Monoclinic Fr4K2I5Br from first principles

This crystal was built from Fr2KI3 (P-3m1; itself a constructed crystal) by replacing 16.7% of the I by Br in an ordered pattern.

We optimised the atoms and lattice with plane-wave r2SCAN in our DFT code, keeping the symmetry. We then ran the hybrid HSE06 (VASP) on the result. For comparison we relaxed it with PBEsol (our DFT code).

Computing times, on virtual CPUs of a shared AMD EPYC server
Method | k-points | One run
r2SCAN (our DFT code) | 5×5×5 | 3.5 min on 2 CPUs
PBEsol (our DFT code) | 5×5×5 | 2.5 min on 2 CPUs
r2SCAN+D3(BJ) (our DFT code) | 5×5×5 | 2.5 min on 4 CPUs
HSE06 (VASP) | 3×3×3 | not given
HSEsol (VASP) | 3×3×3 | not given
One run is the wall time to compute the 12-atom cell from scratch, at fixed geometry with those k-points, plus any analysis of its bands, orbitals and charges, which differs between methods.

Spin-orbit coupling is left out of the properties listed below, though the crystal holds I. The formation energy's elemental references include the Br2 molecule and the I2 molecule.

The crystal is monoclinic (C2/m). Its primitive cell in POSCAR format:
Fr4K2I5Br
1.0
-5.3216 0 0
0 9.2214 0.001
2.6608 -4.6122 -13.2828
K Br I Fr
2 1 5 4
Direct
0.0017 0.9964 0.0034
0.4983 0.5036 0.9966
0.75 0.75 0.5
0.25 0.25 0.5
0.5742 0.905 0.1484
0.0688 0.4048 0.1377
0.4312 0.0952 0.8623
0.9258 0.595 0.8516
0.8383 0.1603 0.6766
0.3343 0.6791 0.6685
0.1657 0.8209 0.3315
0.6617 0.3397 0.3234

K has 6 I at 3.61 to 3.62 Å.

Band gap (eV): r2SCAN gives 4.10, HSE06 gives 4.51, PBEsol gives 3.52
Formation energy (eV/atom): r2SCAN gives −1.852, PBEsol gives −1.645
Volume per atom (Å³): r2SCAN gives 54.32, PBEsol gives 51.67
Bulk modulus (GPa): PBEsol gives 11
Harmonic-mean electron mass (m_e): r2SCAN gives 0.342, PBEsol gives 0.313
Long-wavelength refractive index: r2SCAN gives 1.64, PBEsol gives 1.72

In r2SCAN the gap is direct in this ordered cell; the valence edge is mainly I p.

At 0 K, r2SCAN finds a vibration that is very soft or unstable.